Relaxed point defects in CdSi2ZnAs4 (I-42m)

Each is one defect in a periodic cell, named by the atoms that it adds and removes. Nearby atoms may have rearranged, and its site needn't be the most stable one. Unless it was free, the lattice is the bulk crystal's, which may come from another functional.

One As vacancy (As23Cd6Si12Zn6, charge -3), loosely relaxed in r2SCAN:
47
Lattice="2.7813 -8.344 -5.8671 -2.7813 8.344 -5.8671 11.1254 0 0" pbc="T T T"
Cd 11.118 -0.041 -11.677
As 4.163 1.424 -10.206
As 7.069 -1.457 -10.148
As 1.567 -1.41 -10.107
As 9.741 1.537 -10.109
Si 5.603 -2.84 -8.835
Si 11.172 -2.72 -8.813
Si 8.409 0.043 -8.797
Si 5.536 2.764 -8.813
Si 2.868 0.076 -8.633
Si 0.07 2.885 -8.63
As 4.356 -1.37 -7.452
As 6.95 -4.235 -7.41
As 12.473 -4.21 -7.441
As 9.979 -1.157 -7.373
As 6.899 1.328 -7.419
As 3.98 3.976 -7.359
As -1.361 4.358 -7.389
Cd 1.936 1.954 -6.837
Cd 2.791 -2.701 -5.91
Cd 8.414 -2.682 -5.911
Cd 8.361 2.816 -5.875
Zn 5.419 5.413 -5.89
Zn 5.579 -5.551 -5.845
Zn 11.166 -5.527 -5.832
Zn 5.513 0.043 -5.807
Zn 0.236 0.231 -5.79
Zn 0.075 5.524 -5.769
As 4.07 1.457 -4.435
As 1.506 4.051 -4.435
As 4.207 -4.178 -4.34
As 9.788 -4.197 -4.276
As 1.32 -1.321 -4.265
As 6.897 -1.297 -4.282
As 9.799 1.351 -4.28
As 6.897 4.26 -4.287
Si 2.816 0.029 -2.96
Si 0.05 2.813 -2.972
Si 5.556 2.751 -2.972
Si 5.558 -2.812 -2.95
Si 11.081 -2.739 -2.878
Si 8.322 0.029 -2.897
As 4.123 -1.466 -1.563
As 9.566 -1.482 -1.502
As 1.45 1.439 -1.538
As 7.031 1.499 -1.528
Cd 5.617 -0.03 -0.023

One As vacancy (As23Cd6Si12Zn6, charge +1), loosely relaxed in r2SCAN:
47
Lattice="2.7813 -8.344 -5.8671 -2.7813 8.344 -5.8671 11.1254 0 0" pbc="T T T"
Cd 11.123 -0.029 -11.651
As 7.079 -1.459 -10.162
As 4.139 1.43 -10.16
As 1.589 -1.403 -10.085
As 9.726 1.547 -10.086
Si 5.638 -2.885 -8.864
Si 11.199 -2.753 -8.802
Si 8.37 0.052 -8.784
Si 5.557 2.793 -8.789
Si 2.941 -0.013 -8.64
Si -0.018 2.916 -8.637
As 6.948 -4.244 -7.396
As 12.483 -4.226 -7.419
As 4.383 -1.424 -7.435
As 9.927 -1.207 -7.445
As 6.89 1.344 -7.396
As 4.035 4.033 -7.359
As -1.37 4.384 -7.366
Cd 2.065 2.066 -7.073
Zn 11.138 -5.533 -5.864
Cd 2.812 -2.751 -5.899
Cd 8.407 -2.685 -5.909
Cd 8.324 2.852 -5.882
Zn 5.463 5.461 -5.931
Cd 2.842 8.332 -5.867
Zn 5.574 -5.565 -5.844
Zn 5.537 0.031 -5.835
Zn 0.093 5.576 -5.811
Zn 11.046 -0.057 -5.671
As 1.461 4.048 -4.451
As 4.092 1.449 -4.43
As 4.211 -4.227 -4.283
As 9.802 -4.196 -4.287
As 1.403 -1.317 -4.263
As 6.89 -1.302 -4.289
As 9.764 1.405 -4.266
As 6.882 4.3 -4.287
Si 5.545 2.783 -2.979
Si 5.567 -2.788 -2.922
Si 11.097 -2.709 -2.913
Si 8.329 0.025 -2.91
Si 2.828 0.063 -2.914
Si 0.06 2.803 -2.929
As 7.011 1.487 -1.562
As 9.614 -1.45 -1.516
As 4.143 -1.429 -1.55
As 1.442 1.441 -1.515

One As vacancy (As23Cd6Si12Zn6, charge -1), loosely relaxed in r2SCAN:
47
Lattice="2.7813 -8.344 -5.8671 -2.7813 8.344 -5.8671 11.1254 0 0" pbc="T T T"
Cd 11.125 -0.006 -11.652
As 4.166 1.404 -10.181
As 7.071 -1.464 -10.149
As 1.579 -1.399 -10.107
As 9.731 1.566 -10.101
Si 5.63 -2.882 -8.836
Si 11.192 -2.75 -8.821
Si 8.372 0.064 -8.798
Si 5.55 2.781 -8.8
Si 2.949 -0.021 -8.624
Si -0.035 2.958 -8.622
As 9.931 -1.2 -7.455
As 6.952 -4.265 -7.396
As 12.472 -4.223 -7.43
As 4.414 -1.425 -7.433
As 6.886 1.331 -7.402
As 4.022 4.018 -7.367
As -1.387 4.431 -7.363
Cd 2.022 2.03 -7.235
Cd 2.817 -2.744 -5.919
Cd 8.401 -2.688 -5.918
Cd 8.351 2.835 -5.903
Zn 5.448 5.445 -5.886
Zn 5.577 -5.575 -5.807
Zn 11.131 -5.509 -5.831
Zn 5.515 0.05 -5.785
Zn 0.116 5.551 -5.747
Zn 11.032 -0.098 -5.623
As 4.065 1.467 -4.436
As 1.518 4.039 -4.441
As 4.203 -4.203 -4.309
As 9.78 -4.175 -4.274
As 6.91 -1.292 -4.291
As 9.783 1.414 -4.261
As 6.897 4.259 -4.301
As 1.395 -1.343 -4.25
Si 5.54 2.763 -2.98
Si 5.571 -2.791 -2.937
Si 11.071 -2.699 -2.881
Si 8.327 0.043 -2.898
Si 2.841 0.053 -2.922
Si 0.085 2.833 -2.939
As 4.142 -1.45 -1.552
As 7.023 1.507 -1.564
As 9.581 -1.436 -1.5
As 1.458 1.444 -1.518
Cd 5.641 -0.02 -0.016

One Cd vacancy (As24Cd5Si12Zn6, charge -2), relaxed in r2SCAN:
47
Lattice="2.7813 -8.344 -5.8671 -2.7813 8.344 -5.8671 11.1254 0 0" pbc="T T T"
As 1.247 -1.252 -10.311
As 9.885 1.249 -10.312
As 7.048 -1.457 -10.188
As 4.082 1.454 -10.188
Si 2.729 -0.043 -8.851
Si 8.403 0.039 -8.854
Si 5.565 -2.78 -8.819
Si 11.185 -2.748 -8.841
Si -0.054 2.744 -8.841
Si 5.566 2.776 -8.82
As 6.844 -4.283 -7.431
As 12.451 -4.266 -7.436
As 4.239 -1.319 -7.442
As 9.796 -1.347 -7.432
As 1.336 1.344 -7.431
As 6.897 1.318 -7.445
As -1.32 4.262 -7.436
As 4.286 4.279 -7.431
Zn 5.458 -5.675 -5.942
Cd 2.786 -2.797 -5.881
Cd 8.345 -2.836 -5.872
Zn 0.002 -0.001 -5.876
Zn 5.573 -0.001 -5.868
Cd 2.787 2.831 -5.871
Cd 8.344 2.797 -5.879
Zn 5.671 5.673 -5.944
Zn 11.236 -5.666 -5.801
Zn -0.106 5.662 -5.801
As 4.241 -4.273 -4.319
As 9.848 -4.272 -4.31
As 1.331 -1.334 -4.312
As 6.904 -1.335 -4.305
As 4.231 1.329 -4.308
As 9.798 1.331 -4.312
As 1.283 4.268 -4.31
As 6.887 4.271 -4.318
Si 5.552 -2.791 -2.942
Si 11.087 -2.735 -2.886
Si 2.731 0.038 -2.892
Si 8.402 -0.043 -2.89
Si 0.043 2.732 -2.887
Si 5.578 2.787 -2.942
As 4.086 -1.465 -1.563
As 7.045 1.461 -1.564
As 9.892 -1.235 -1.426
As 1.24 1.232 -1.429
Cd 5.564 -0.001 -0.013

One Zn vacancy (As24Cd6Si12Zn5, charge -2), loosely relaxed in r2SCAN:
47
Lattice="2.7813 -8.344 -5.8671 -2.7813 8.344 -5.8671 11.1254 0 0" pbc="T T T"
Cd 5.559 0 -11.722
As 1.468 -1.476 -10.196
As 7.014 -1.477 -10.183
As 4.104 1.477 -10.183
As 9.653 1.472 -10.196
Si 5.545 -2.79 -8.801
Si 11.084 -2.758 -8.796
Si 2.752 0.03 -8.795
Si 8.368 -0.033 -8.794
Si 0.036 2.756 -8.796
Si 5.576 2.788 -8.801
As 6.922 -4.201 -7.417
As 12.444 -4.184 -7.408
As 4.215 -1.328 -7.429
As 9.96 -1.159 -7.413
As 1.161 1.156 -7.414
As 6.905 1.326 -7.428
As -1.322 4.183 -7.407
As 4.199 4.198 -7.416
Cd 8.45 -2.668 -5.956
Cd 2.67 2.666 -5.956
Zn 5.565 -5.518 -5.863
Zn 11.114 -5.532 -5.876
Zn 5.559 -0.001 -5.867
Zn 0.01 5.529 -5.875
Zn 5.553 5.52 -5.863
Cd 2.667 -2.647 -5.779
Cd 8.451 2.648 -5.779
As 4.207 -4.186 -4.335
As 9.788 -4.202 -4.31
As 6.915 -1.325 -4.313
As 1.155 -1.173 -4.305
As 9.964 1.17 -4.307
As 4.204 1.324 -4.313
As 1.333 4.2 -4.308
As 6.911 4.187 -4.335
Si 5.568 -2.777 -2.945
Si 11.17 -2.781 -2.921
Si 2.747 -0.032 -2.936
Si 8.372 0.032 -2.937
Si -0.052 2.778 -2.923
Si 5.553 2.774 -2.946
As 4.118 -1.461 -1.552
As 9.653 -1.485 -1.542
As 1.466 1.485 -1.541
As 7.002 1.459 -1.55
Cd 11.123 -0.001 -0.005

One Si vacancy (As24Cd6Si11Zn6, charge -4), relaxed in r2SCAN:
47
Lattice="2.7813 -8.344 -5.8671 -2.7813 8.344 -5.8671 11.1254 0 0" pbc="T T T"
Cd 11.007 0.075 -11.594
As 1.474 -1.458 -10.172
As 6.988 -1.524 -10.184
As 4.133 1.418 -10.161
As 9.644 1.522 -9.98
Si 8.322 -0.003 -8.893
Si 5.546 -2.847 -8.828
Si 11.145 -2.78 -8.784
Si 5.563 2.782 -8.798
Si 2.79 -0.021 -8.709
As 1.284 1.337 -7.637
As -1.28 4.228 -7.634
As 6.893 -4.282 -7.453
As 12.462 -4.237 -7.371
As 4.258 -1.412 -7.429
As 9.787 -1.323 -7.438
As 6.883 1.308 -7.426
As 4.246 4.257 -7.423
Zn 0.142 0.036 -5.962
Cd 2.687 2.697 -5.996
Cd 8.438 2.868 -5.996
Zn -0.131 5.529 -5.961
Cd 8.32 -2.774 -5.887
Zn 5.529 -0.002 -5.885
Zn 5.602 5.568 -5.883
Zn 11.135 -5.635 -5.773
Zn 5.556 -5.489 -5.775
Cd 2.898 -2.856 -5.726
As 9.84 1.349 -4.36
As 1.288 4.212 -4.355
As 9.772 -4.197 -4.295
As 1.307 -1.326 -4.301
As 6.919 -1.257 -4.314
As 4.189 1.347 -4.334
As 6.937 4.215 -4.332
As 4.262 -4.303 -4.115
Si 5.585 -2.781 -3.026
Si 8.36 0.069 -2.962
Si 5.563 2.78 -2.972
Si 2.761 0.001 -2.918
Si -0.001 2.78 -2.919
Si 11.116 -2.764 -2.84
As 4.121 -1.457 -1.576
As 9.649 -1.367 -1.565
As 7.012 1.499 -1.583
As 1.443 1.457 -1.503
Cd 5.583 -0.007 -0.021

One interstitial As atom (As25Cd6Si12Zn6, charge +1), loosely relaxed in r2SCAN:
49
Lattice="2.7813 -8.344 -5.8671 -2.7813 8.344 -5.8671 11.1254 0 0" pbc="T T T"
As 1.48 -1.492 -10.215
As 7.033 -1.46 -10.237
As 4.078 1.463 -10.197
As 9.657 1.454 -10.248
Si 3.013 -0.225 -8.896
Si 8.342 0.005 -8.862
Si -0.227 2.995 -8.921
Si 5.721 -2.879 -8.839
Si 11.145 -2.794 -8.831
Si 5.558 2.769 -8.849
As 4.461 -1.473 -7.492
As 9.812 -1.302 -7.497
As 6.891 1.319 -7.477
As 4.254 4.247 -7.486
As 9.617 4.394 -7.501
As 6.976 -4.294 -7.424
As 12.464 -4.235 -7.45
As 0.502 2.173 -6.871
As 2.158 0.481 -6.85
Zn 5.548 -5.566 -5.911
Zn 11.126 -5.532 -5.887
Cd 2.805 -2.743 -5.934
Cd 8.358 -2.732 -5.901
Zn 5.623 -0.024 -5.899
Cd 8.316 2.793 -5.906
Zn -0.018 5.546 -5.929
Zn 5.557 5.544 -5.885
Zn 10.96 -0.085 -5.776
Cd 2.938 2.882 -5.799
As 4.225 -4.226 -4.354
As 9.773 -4.224 -4.34
As 1.276 -1.365 -4.328
As 6.895 -1.325 -4.298
As 4.313 1.3 -4.313
As 9.704 1.321 -4.274
As 6.884 4.237 -4.316
As 1.348 4.264 -4.322
Si 5.543 -2.784 -2.968
Si 2.761 -0.003 -2.984
Si 0.003 2.77 -2.965
Si 10.962 -2.689 -2.948
Si 8.278 0.006 -2.871
Si 5.624 2.755 -2.913
As 4.083 -1.467 -1.604
As 1.464 1.457 -1.61
As 9.602 -1.402 -1.521
As 7.006 1.452 -1.513
Cd 0.048 0.004 -0.022
Cd 5.507 -0.018 -0.015

One interstitial As atom (As25Cd6Si12Zn6, charge +3), relaxed in r2SCAN:
49
Lattice="2.7813 -8.344 -5.8671 -2.7813 8.344 -5.8671 11.1254 0 0" pbc="T T T"
Cd 0.08 -0.056 -11.689
Cd 5.528 -0.005 -11.681
As 1.554 -1.554 -10.174
As 9.704 1.442 -10.206
As 4.07 1.458 -10.172
As 7.008 -1.432 -10.137
Si 5.614 2.781 -8.9
Si 11.1 -2.742 -8.787
Si 2.823 -0.047 -8.812
Si 8.362 0.024 -8.806
Si -0.022 2.782 -8.818
Si 5.643 -2.75 -8.703
As 4.481 4.441 -7.607
As 6.913 1.384 -7.492
As 4.22 -1.351 -7.388
As 9.823 -1.26 -7.43
As 1.229 1.192 -7.431
As -1.359 4.163 -7.406
As 6.922 -4.213 -7.322
As 12.311 -4.18 -7.339
Cd 2.897 2.916 -6.552
Zn 5.555 0.08 -6.009
Zn 5.553 -5.562 -5.855
Zn 0.016 5.444 -5.931
Zn 11.1 -5.59 -5.812
Cd 2.767 -2.813 -5.849
Cd 8.355 -2.647 -5.832
Cd 8.267 2.791 -5.826
Zn 5.625 5.663 -5.77
Zn 11.086 -0.036 -5.702
As 9.802 -4.2 -4.36
As 4.232 -4.264 -4.313
As 6.819 -1.191 -4.338
As 9.706 1.335 -4.257
As 1.924 1.894 -4.282
As 6.869 4.254 -4.26
As 1.321 -1.419 -4.241
As 4.29 1.251 -4.18
As 1.274 4.256 -4.157
Si 5.604 -2.776 -3.03
Si 11.102 -2.842 -2.894
Si 8.299 0.009 -2.88
Si 2.832 -0.269 -2.805
Si -0.241 2.811 -2.801
Si 5.604 2.843 -2.816
As 1.51 1.486 -1.633
As 4.229 -1.611 -1.491
As 9.705 -1.421 -1.544
As 7 1.435 -1.483

One interstitial As atom (As25Cd6Si12Zn6, charge -1), loosely relaxed in r2SCAN:
49
Lattice="2.7813 -8.344 -5.8671 -2.7813 8.344 -5.8671 11.1254 0 0" pbc="T T T"
As 9.657 1.451 -10.253
As 1.532 -1.522 -10.248
As 7.006 -1.483 -10.224
As 4.095 1.47 -10.213
Si 11.153 -2.786 -8.855
Si 3.034 -0.215 -8.884
Si 8.324 0.007 -8.871
Si 5.577 2.778 -8.868
Si -0.252 2.994 -8.888
Si 5.687 -2.918 -8.815
As 12.477 -4.202 -7.455
As 4.486 -1.478 -7.484
As 9.812 -1.297 -7.524
As 6.891 1.336 -7.471
As 4.258 4.252 -7.513
As 9.589 4.425 -7.488
As 6.97 -4.297 -7.397
As 2.153 0.407 -6.906
As 0.466 2.207 -6.898
Zn 5.521 -5.55 -5.882
Zn 11.163 -5.514 -5.895
Cd 2.77 -2.658 -5.929
Cd 8.38 -2.726 -5.901
Zn 5.591 -0.005 -5.89
Zn 10.966 0.006 -5.891
Cd 2.961 2.776 -5.925
Cd 8.364 2.788 -5.905
Zn 0.027 5.452 -5.933
Zn 5.543 5.517 -5.858
Cd -2.724 8.32 -5.876
As 4.176 -4.194 -4.364
As 9.803 -4.211 -4.343
As 1.222 -1.291 -4.317
As 6.907 -1.308 -4.303
As 4.307 1.313 -4.264
As 1.41 4.172 -4.337
As 6.882 4.204 -4.307
As 9.701 1.298 -4.239
Si 5.538 -2.778 -2.987
Si 2.762 -0.007 -2.958
Si 0.004 2.773 -2.96
Si 10.962 -2.653 -2.927
Si 5.614 2.735 -2.872
Si 8.266 0.035 -2.837
As 4.091 -1.491 -1.594
As 1.458 1.46 -1.58
As 9.569 -1.405 -1.497
As 7.006 1.476 -1.469
Cd 5.511 -0.025 -0.02

One interstitial As atom (As25Cd6Si12Zn6, charge -3), loosely relaxed in r2SCAN:
49
Lattice="2.7813 -8.344 -5.8671 -2.7813 8.344 -5.8671 11.1254 0 0" pbc="T T T"
Cd 5.609 -0.033 -11.64
As 7.103 -1.627 -10.228
As 9.728 1.378 -10.2
As 1.453 -1.52 -10.089
As 4.12 1.483 -10.121
Si 8.649 -0.3 -8.887
Si -0.005 2.782 -8.853
Si 5.578 -2.785 -8.801
Si 2.78 0.01 -8.801
Si 5.565 2.778 -8.656
Si 11.234 -2.867 -8.627
As 7.15 0.972 -7.76
As 3.984 4.593 -7.771
As 6.904 -4.211 -7.42
As 4.252 -1.265 -7.428
As 1.33 1.344 -7.444
As -1.331 4.221 -7.436
As 12.53 -4.288 -7.293
As 9.975 -1.425 -7.29
As 5.558 2.781 -6.338
Zn 5.607 0.178 -6.002
Cd 8.321 2.621 -6.038
Cd 2.803 2.947 -6.049
Zn 5.518 5.384 -6.002
Cd 2.766 -2.652 -5.856
Cd 8.358 8.215 -5.86
Zn 11.095 -5.629 -5.813
Zn 5.598 -5.494 -5.812
Cd 8.295 -2.749 -5.772
Zn 0.049 0.074 -5.789
Zn -0.04 5.487 -5.787
As 6.803 -1.154 -4.36
As 9.786 -4.264 -4.255
As 4.175 -4.164 -4.333
As 4.064 1.272 -4.263
As 9.779 1.37 -4.273
As 1.351 4.188 -4.269
As 7.056 4.291 -4.261
As 1.328 -1.263 -4.218
Si 5.257 -2.486 -3.024
Si 5.562 2.78 -2.983
Si 11.126 -2.795 -2.932
Si 8.326 0.009 -2.933
Si 0.001 2.778 -2.864
Si 2.675 0.083 -2.759
As 9.652 -1.515 -1.565
As 7 1.432 -1.549
As 3.935 -1.359 -1.425
As 1.381 1.506 -1.425

One interstitial Cd atom (As24Cd7Si12Zn6, charge +2), relaxed in r2SCAN:
49
Lattice="2.7813 -8.344 -5.8671 -2.7813 8.344 -5.8671 11.1254 0 0" pbc="T T T"
As 6.88 -1.368 -10.296
As 1.495 -1.428 -10.239
As 9.694 1.498 -10.247
As 4.111 1.423 -10.135
Si 8.337 0.124 -8.871
Si 5.403 -2.819 -8.848
Si 11.262 -2.778 -8.848
Si 2.766 -0.017 -8.792
Si -0.006 2.791 -8.817
Si 5.549 2.789 -8.803
Cd 8.332 -2.792 -8.666
As -1.319 4.256 -7.46
As 6.744 -4.401 -7.433
As 12.472 -4.242 -7.421
As 4.191 -1.356 -7.423
As 9.928 -1.192 -7.436
As 1.292 1.309 -7.445
As 6.837 1.298 -7.448
As 4.23 4.227 -7.433
Cd 8.47 2.636 -6.039
Zn 11.122 -5.543 -5.896
Zn 5.546 -0.057 -5.9
Cd 2.772 2.757 -5.91
Zn -0.007 5.55 -5.891
Zn 5.554 5.55 -5.893
Cd 2.764 -2.794 -5.849
Cd 8.339 -2.793 -5.802
Zn 5.456 -5.683 -5.722
Zn 0.079 0.104 -5.72
As 4.197 1.249 -4.379
As 6.997 4.115 -4.423
As 1.265 4.176 -4.372
As 9.799 -4.273 -4.318
As 4.221 -4.226 -4.3
As 1.311 -1.36 -4.301
As 6.866 -1.326 -4.32
As 9.764 1.331 -4.263
Si 2.765 -0.04 -2.953
Si 5.548 2.624 -2.997
Si 5.572 -2.797 -2.942
Si 11.097 -2.802 -2.943
Si 8.332 -0.045 -2.935
Si -0.008 2.767 -2.925
As 4.081 -1.504 -1.6
As 9.662 -1.477 -1.571
As 1.47 1.442 -1.58
As 7.048 1.446 -1.575
Cd 5.404 0.114 -0.17
Cd 11.119 -0.008 -0.05

One interstitial Zn atom (As24Cd6Si12Zn7, charge +2), loosely relaxed in r2SCAN:
49
Lattice="2.7813 -8.344 -5.8671 -2.7813 8.344 -5.8671 11.1254 0 0" pbc="T T T"
As 1.482 -1.438 -10.235
As 6.948 -1.424 -10.215
As 4.124 1.415 -10.152
As 9.686 1.483 -10.244
Si 8.337 0.106 -8.855
Si 5.425 -2.808 -8.842
Si 11.241 -2.787 -8.841
Si 2.759 -0.016 -8.801
Si -0.012 2.78 -8.82
Si 5.555 2.781 -8.809
Zn 8.332 -2.791 -8.668
As 6.812 -4.323 -7.476
As 9.858 -1.27 -7.475
As -1.325 4.254 -7.463
As 12.473 -4.248 -7.423
As 4.19 -1.35 -7.426
As 1.268 1.287 -7.445
As 6.85 1.309 -7.433
As 4.222 4.212 -7.435
Cd 8.417 2.711 -5.985
Zn 11.121 -5.555 -5.9
Zn 5.547 -0.051 -5.901
Cd 2.753 2.74 -5.917
Zn -0.009 5.551 -5.892
Zn 5.549 5.551 -5.912
Zn 5.518 -5.644 -5.765
Cd 2.766 -2.795 -5.846
Cd 8.334 -2.796 -5.817
Zn 0.019 0.055 -5.76
As 4.204 1.263 -4.378
As 1.279 4.188 -4.371
As 9.802 -4.272 -4.325
As 4.231 -4.243 -4.311
As 1.305 -1.35 -4.309
As 6.864 -1.327 -4.322
As 9.756 1.34 -4.281
As 6.931 4.178 -4.346
Si 2.772 -0.031 -2.955
Si 5.548 2.644 -2.986
Si 5.566 -2.802 -2.947
Si 11.099 -2.796 -2.947
Si 8.331 -0.034 -2.941
Si -0.001 2.77 -2.934
As 4.087 -1.502 -1.599
As 9.667 -1.463 -1.57
As 7.033 1.436 -1.568
As 1.491 1.463 -1.583
Cd 0.011 0.008 -0.054
Cd 5.462 0.043 -0.12

One interstitial Si atom (As24Cd6Si13Zn6, charge +2), relaxed in r2SCAN:
49
Lattice="2.7813 -8.344 -5.8671 -2.7813 8.344 -5.8671 11.1254 0 0" pbc="T T T"
Cd 11.109 -0.073 -11.658
As 1.534 -1.493 -10.17
As 7.046 -1.365 -10.209
As 9.698 1.487 -10.198
As 4.113 1.452 -10.147
Si 11.122 -2.737 -8.799
Si 5.569 -2.562 -8.789
Si 2.761 0.04 -8.803
Si 8.359 0.051 -8.819
Si -0.002 2.779 -8.804
Si 5.566 2.774 -8.803
As 6.895 -4.217 -7.468
As 6.916 1.358 -7.454
As -1.354 4.194 -7.457
As 12.369 -4.202 -7.405
As 4.164 -1.263 -7.405
As 9.765 -1.321 -7.443
As 1.251 1.273 -7.433
As 4.316 4.284 -7.432
Cd 2.783 2.779 -6.067
Zn 5.617 -0.008 -5.984
Zn -0.066 5.558 -5.977
Cd 8.317 -8.294 -5.888
Zn 11.129 -5.563 -5.853
Cd 2.806 -2.839 -5.884
Cd 8.344 2.777 -5.858
Zn 5.566 -5.563 -5.778
Cd 8.361 -2.714 -5.787
Zn 11.101 -0.048 -5.84
Zn 5.592 5.61 -5.841
As 9.772 -4.277 -4.33
As 4.232 -4.239 -4.278
As 1.299 -1.422 -4.34
As 6.805 -1.293 -4.305
As 9.736 1.264 -4.328
As 6.952 4.292 -4.329
As 4.266 1.317 -4.232
As 1.298 4.237 -4.231
Si 2.783 2.778 -3.064
Si 11.111 -2.839 -2.954
Si 5.582 -2.827 -2.932
Si 2.775 -0.225 -2.921
Si 8.344 -0.05 -2.933
Si -0.217 2.752 -2.906
Si 5.781 2.803 -2.906
As 9.707 -1.463 -1.58
As 1.451 1.431 -1.599
As 4.172 -1.53 -1.534
As 7.103 1.416 -1.534

As in place of one Cd atom (As25Cd5Si12Zn6, charge +3), relaxed in r2SCAN:
48
Lattice="2.7813 -8.344 -5.8671 -2.7813 8.344 -5.8671 11.1254 0 0" pbc="T T T"
As 1.449 -1.454 -10.325
As 9.675 1.45 -10.324
As 6.964 -1.479 -10.17
As 4.158 1.475 -10.172
Si 5.515 -2.776 -8.777
Si 11.035 -2.777 -8.846
Si 8.311 -0.07 -8.816
Si 2.813 0.067 -8.816
Si 0.087 2.775 -8.845
Si 5.604 2.773 -8.778
As 12.443 -4.126 -7.456
As -1.322 4.123 -7.456
As 6.818 -4.281 -7.441
As 4.201 -1.304 -7.436
As 9.787 -1.325 -7.44
As 1.335 1.322 -7.441
As 6.92 1.301 -7.437
As 4.305 4.279 -7.44
Zn 11.103 -5.49 -5.995
Zn 0.021 5.487 -5.997
Cd 8.35 -2.86 -5.891
Zn 5.559 -0.001 -5.852
Zn 11.124 -0.002 -5.881
Cd 2.771 2.858 -5.892
Zn 5.59 -5.539 -5.758
Cd 2.781 -2.735 -5.835
Cd 8.342 2.73 -5.834
Zn 5.533 5.536 -5.758
As 4.259 -4.185 -4.315
As 9.85 -4.248 -4.275
As 1.299 -1.309 -4.283
As 6.946 -1.328 -4.318
As 4.173 1.326 -4.318
As 9.826 1.307 -4.28
As 1.273 4.246 -4.277
As 6.864 4.181 -4.314
Si 5.612 -2.763 -2.94
Si 11.202 -2.811 -2.916
Si 2.788 -0.056 -2.921
Si 8.333 0.054 -2.922
Si -0.078 2.811 -2.914
Si 5.51 2.759 -2.939
As 4.144 -1.467 -1.561
As 6.98 1.465 -1.559
As 9.666 -1.479 -1.446
As 1.454 1.477 -1.445
Cd 5.562 -0.002 -0.003
As 11.124 -0.002 -0.024

As in place of one Zn atom (As25Cd6Si12Zn5, charge +3), relaxed in r2SCAN:
48
Lattice="2.7813 -8.344 -5.8671 -2.7813 8.344 -5.8671 11.1254 0 0" pbc="T T T"
Cd 5.562 -0.004 -11.699
As 7.064 -1.464 -10.171
As 1.436 -1.444 -10.171
As 9.685 1.438 -10.17
As 4.061 1.456 -10.171
Si 5.596 -2.769 -8.799
Si 11.203 -2.832 -8.815
Si 2.807 -0.064 -8.809
Si 8.317 0.056 -8.808
Si -0.08 2.825 -8.815
Si 5.527 2.761 -8.798
As 12.447 -4.341 -7.454
As -1.325 4.332 -7.454
As 6.907 -4.235 -7.433
As 9.736 -1.42 -7.401
As 4.267 -1.329 -7.414
As 6.856 1.321 -7.415
As 1.388 1.412 -7.403
As 4.216 4.227 -7.432
Cd 2.825 -2.876 -5.979
Cd 8.298 2.868 -5.978
Zn 11.122 -5.613 -5.851
Zn 5.56 -5.537 -5.881
Zn 5.559 -0.001 -5.867
As 11.124 -0.003 -5.884
Zn 5.565 5.53 -5.882
Zn -0.002 5.607 -5.852
Cd 8.282 -2.841 -5.763
Cd 2.838 2.835 -5.762
As 1.381 -1.387 -4.357
As 9.743 1.379 -4.356
As 4.224 -4.254 -4.285
As 9.787 -4.299 -4.315
As 6.835 -1.34 -4.307
As 4.285 1.335 -4.305
As 6.9 4.246 -4.285
As 1.334 4.293 -4.315
Si 11.031 -2.805 -2.95
Si 5.532 -2.782 -2.91
Si 8.289 -0.073 -2.923
Si 2.833 0.066 -2.922
Si 0.093 2.797 -2.949
Si 5.592 2.774 -2.91
As 9.658 -1.457 -1.57
As 4.088 -1.44 -1.557
As 7.035 1.433 -1.558
As 1.466 1.451 -1.567
Cd 11.123 -0.003 -0.022

As in place of one Si atom (As25Cd6Si11Zn6, charge +1), relaxed in r2SCAN:
48
Lattice="2.7813 -8.344 -5.8671 -2.7813 8.344 -5.8671 11.1254 0 0" pbc="T T T"
As 1.463 -1.461 -10.178
As 6.999 -1.466 -10.18
As 9.618 1.394 -10.244
As 4.104 1.453 -10.168
Si 5.563 -2.795 -8.793
Si 11.123 -2.785 -8.809
Si 2.806 -0.026 -8.804
Si 8.316 -0.031 -8.789
As 0.001 2.782 -8.813
Si 5.563 2.783 -8.803
As 6.898 -4.237 -7.415
As 12.443 -4.245 -7.439
As 4.255 -1.334 -7.409
As 9.803 -1.325 -7.436
As 1.38 1.281 -7.361
As 6.881 1.32 -7.433
As 4.25 4.248 -7.429
As -1.379 4.285 -7.364
Zn 5.58 -5.583 -5.884
Zn 11.11 -5.54 -5.885
Cd 2.735 -2.769 -5.89
Cd 8.355 -2.776 -5.865
Zn 5.581 -0.002 -5.866
Zn 11.091 -0.009 -5.857
Zn 0.031 5.578 -5.861
Zn 5.553 5.567 -5.86
Cd 8.314 2.749 -5.846
Cd 2.815 2.817 -5.845
As 4.29 -4.171 -4.376
As 9.803 -4.231 -4.301
As 1.318 -1.317 -4.31
As 6.908 -1.311 -4.311
As 4.251 1.318 -4.317
As 9.8 1.329 -4.302
As 1.325 4.24 -4.305
As 6.88 4.244 -4.313
Si 11.099 -2.752 -2.937
Si 5.595 -2.749 -2.92
Si 2.784 0.008 -2.944
Si 8.345 0.016 -2.924
Si 0.002 2.784 -2.938
Si 5.562 2.783 -2.932
As 4.105 -1.452 -1.572
As 1.465 1.465 -1.571
As 7.009 1.459 -1.55
As 9.654 -1.444 -1.54
Cd 0.046 -0.009 -0.024
Cd 5.551 -0.001 0
